Relaxed structures: FrCdP

Films of FrCdP were cut with (100) or (101) faces. Each has the bulk's composition, and bare surfaces. Indices refer to the conventional cell of the ordered crystal (P4/nmm). The in-plane lattice was held at the bulk's, and all atoms relaxed.

FrCdP (P4/nmm), relaxed in BEEF-vdW (VASP):
{"group": "P4/nmm", "origin": 2, "cell": {"a": 4.62, "c": 9.451}, "sites": [["Cd", "2a", 0.25, 0.75, 0], ["Fr", "2c", 0.25, 0.25, 0.6647], ["P", "2c", 0.25, 0.25, 0.1642]]}

The (100) surface of FrCdP (P4/nmm), 9.0 Å film, relaxed in HSE06 (our DFT code):
12
Lattice="4.549 0 0 0 9.3655 0 0 0 19.7207" pbc="T T F"
Fr 0 6.677 6.152
P 0 1.492 6.543
Cd 2.275 0.392 6.627
P 2.275 7.817 8.604
Fr 2.275 3.311 8.741
Cd 0 0.057 8.806
Cd 2.275 9.308 10.915
Fr 0 6.055 10.98
P 0 1.548 11.117
Cd 0 8.974 13.094
P 2.275 7.874 13.178
Fr 2.275 2.688 13.568

The (100) surface of FrCdP (P4/nmm), 9.0 Å film, relaxed in PBEsol (our DFT code):
12
Lattice="4.4805 0 0 0 8.9777 0 0 0 19.7207" pbc="T T F"
Fr 0 6.275 6.202
P 0 1.462 6.562
Cd 2.24 0.333 6.658
P 2.24 7.416 8.642
Fr 2.24 3.222 8.745
Cd 0 0.044 8.821
Cd 2.24 8.934 10.9
Fr 0 5.755 10.975
P 0 1.561 11.078
Cd 0 8.645 13.063
P 2.24 7.516 13.158
Fr 2.24 2.703 13.519

The (100) surface of FrCdP (P4/nmm), 9.0 Å film, relaxed in r2SCAN (our DFT code):
12
Lattice="4.5606 0 0 0 9.1487 0 0 0 19.7207" pbc="T T F"
Fr 0 6.42 6.118
P 0 1.449 6.513
Cd 2.28 0.349 6.626
P 2.28 7.586 8.627
Fr 2.28 3.292 8.71
Cd 0 0.04 8.805
Cd 2.28 9.108 10.916
Fr 0 5.857 11.011
P 0 1.563 11.094
Cd 0 8.8 13.095
P 2.28 7.7 13.208
Fr 2.28 2.728 13.603

The (100) surface of FrCdP (P4/nmm), 9.0 Å film, relaxed in BEEF-vdW (VASP):
12
Lattice="4.6213 0 0 0 9.4059 0 0 0 19.7207" pbc="T T F"
Fr 0 6.614 6.091
Cd 2.311 0.367 6.52
P 0 1.519 6.485
P 2.311 7.824 8.583
Fr 2.311 3.304 8.724
Cd 0 0.053 8.778
Cd 2.311 9.353 10.942
Fr 0 6.102 10.997
P 0 1.582 11.137
P 2.311 7.887 13.236
Cd 0 9.039 13.201
Fr 2.311 2.792 13.63

The (101) surface of FrCdP (P4/nmm), 8.0 Å film, relaxed in HSE06 (our DFT code):
12
Lattice="10.4112 0 0 0 4.549 0 0 0 20.3711" pbc="T T F"
P 8.591 0 6.669
Fr 5.777 2.275 7.207
Cd 9.371 2.275 7.402
Fr 1.637 0 8.566
Cd 8.383 0 9.334
P 9.834 2.275 10.131
P 5.799 0 10.24
Cd 7.25 2.275 11.038
Fr 3.584 2.275 11.805
Cd 6.262 0 12.969
Fr 9.855 0 13.165
P 7.041 2.275 13.702

The (101) surface of FrCdP (P4/nmm), 8.0 Å film, relaxed in PBEsol (our DFT code):
12
Lattice="10.0337 0 0 0 4.4805 0 0 0 20.3711" pbc="T T F"
P 8.306 0 6.71
Fr 5.557 2.24 7.239
Cd 9.104 2.24 7.476
Fr 1.708 0 8.576
Cd 8.101 0 9.363
P 5.519 0 10.196
P 9.546 2.24 10.175
Cd 6.965 2.24 11.008
Fr 3.324 2.24 11.795
Cd 5.962 0 12.895
Fr 9.508 0 13.133
P 6.76 2.24 13.661

The (101) surface of FrCdP (P4/nmm), 8.0 Å film, relaxed in r2SCAN (our DFT code):
12
Lattice="10.2224 0 0 0 4.5606 0 0 0 20.3711" pbc="T T F"
P 8.523 0 6.692
Fr 5.696 2.28 7.141
Cd 9.276 2.28 7.464
Fr 1.744 0 8.553
Cd 8.263 0 9.362
P 5.648 0 10.184
P 9.701 2.28 10.187
Cd 7.086 2.28 11.01
Fr 3.383 2.28 11.818
Cd 6.073 0 12.908
Fr 9.653 0 13.23
P 6.826 2.28 13.679

The (101) surface of FrCdP (P4/nmm), 8.0 Å film, relaxed in BEEF-vdW (VASP):
12
Lattice="10.4802 0 0 0 4.6213 0 0 0 20.3711" pbc="T T F"
P 8.594 0 6.612
Fr 5.768 2.311 7.186
Cd 9.445 2.311 7.33
Fr 1.678 0 8.478
Cd 8.429 0 9.317
P 9.931 2.311 10.113
P 5.805 0 10.258
Cd 7.307 2.311 11.054
Fr 3.578 2.311 11.893
Cd 6.292 0 13.041
Fr 9.968 0 13.185
P 7.142 2.311 13.759
